Relaxed structures: In0.3125Ga0.6875As0.6875P0.3125/In0.5625Al0.4375P on GaAs(001)

Each layer is strained to the substrate's lattice, and an alloy is one quasirandom cell.

A superlattice of the two layers (Al11As18Ga16In21P30), relaxed in r2SCAN:
96
Lattice="7.9917 0 0 0 7.9917 0 0 0 34.5658" pbc="T T T"
Ga 4.029 3.991 0.731
Ga 7.946 3.998 0.731
In 4.025 7.984 0.713
In 7.947 7.969 0.683
As 1.996 3.923 2.097
As 5.982 4.011 2.232
As 1.985 0.075 2.257
As 5.99 7.968 2.367
Ga 1.996 2.037 3.644
Ga 5.987 2.013 3.686
In 2.035 5.952 3.721
Ga 5.945 5.969 3.726
As 0.013 1.999 5.083
As 3.975 1.999 5.096
P 4.1 5.986 5.181
As 7.882 5.987 5.172
Ga 7.979 0.011 6.546
Ga 4.052 4.023 6.488
Ga 7.934 3.974 6.506
Ga 4.007 7.953 6.524
P 5.994 3.908 7.835
As 1.994 4.088 7.818
P 5.993 0.089 7.87
P 1.993 7.876 7.858
Ga 5.993 2.023 9.233
In 1.996 1.968 9.294
Ga 1.946 5.997 9.326
In 6.033 5.973 9.3
As 4.117 2.083 10.752
As 7.871 2.067 10.775
P 0.086 5.922 10.794
As 3.904 5.918 10.778
Ga 4.014 3.986 12.249
Ga 7.981 4.032 12.218
In 4.03 0.02 12.28
In 7.963 7.956 12.297
As 2 3.907 13.629
As 5.996 4.032 13.707
As 2.017 0.097 13.856
As 5.975 7.965 13.952
Ga 2.014 2.063 15.232
Ga 5.987 2.06 15.207
In 2.075 5.934 15.262
Ga 5.936 5.934 15.272
As 7.991 2.025 16.598
As 4.008 2.123 16.672
As 7.899 5.985 16.661
P 4.113 5.884 16.758
In 7.956 0.016 18.249
Al 4.041 4.035 18.207
In 4.039 7.975 18.193
In 7.962 3.994 18.257
P 2.115 4.098 19.58
P 5.887 3.984 19.7
P 2.016 7.908 19.715
P 5.981 0.02 19.834
Al 2.02 5.953 21.034
Al 5.979 5.954 21.046
Al 5.972 2.048 21.082
In 2.031 2.053 21.079
P 0.003 5.882 22.335
P 3.998 5.893 22.367
P 4.114 2.1 22.513
P 7.886 2.109 22.463
Al 4.028 4.039 23.845
Al 7.963 4.035 23.829
In 4.031 7.95 23.842
In 7.954 7.955 23.831
P 1.998 4.006 25.095
P 5.997 4.118 25.21
P 2.003 0.006 25.298
P 5.984 7.889 25.414
In 2.02 2.063 26.731
In 5.977 2.059 26.73
In 2.019 5.944 26.731
Al 5.98 5.948 26.728
P 7.884 5.979 28.098
P 0.003 2 28.224
P 4.11 5.88 28.184
P 3.998 2.102 28.309
Al 4.028 4.031 29.661
In 7.954 4.032 29.677
In 4.028 7.948 29.678
In 7.952 7.942 29.686
P 2.098 4.121 31.021
P 5.886 4.006 31.136
P 1.996 7.87 31.181
P 5.988 7.98 31.292
In 2.008 2.054 32.485
Al 5.974 2.052 32.493
Al 2.016 5.931 32.522
Al 5.969 5.936 32.526
P 7.985 5.862 33.817
P 4.102 2.097 33.901
P 7.877 2.111 33.877
P 3.995 5.884 33.86
